Relaxed crystal structures

CdZnTeS (R3m), relaxed in HSE06+D3:
{"group": "R3m", "cell": {"a": 4.196, "c": 20.412}, "sites": [["Cd", "3a", 0, 0, 0], ["Zn", "3a", 0, 0, 0.4845], ["Te", "3a", 0, 0, 0.8636], ["S", "3a", 0, 0, 0.3712]]}

HgZnTeSe (R3m), relaxed in HSE06+D3:
{"group": "R3m", "cell": {"a": 4.284, "c": 20.915}, "sites": [["Hg", "3a", 0, 0, 0], ["Zn", "3a", 0, 0, 0.4936], ["Te", "3a", 0, 0, 0.8678], ["Se", "3a", 0, 0, 0.3778]]}

HgZnTeS (R3m), relaxed in HSE06+D3:
{"group": "R3m", "cell": {"a": 4.206, "c": 20.428}, "sites": [["Hg", "3a", 0, 0, 0], ["Zn", "3a", 0, 0, 0.4866], ["Te", "3a", 0, 0, 0.8649], ["S", "3a", 0, 0, 0.374]]}
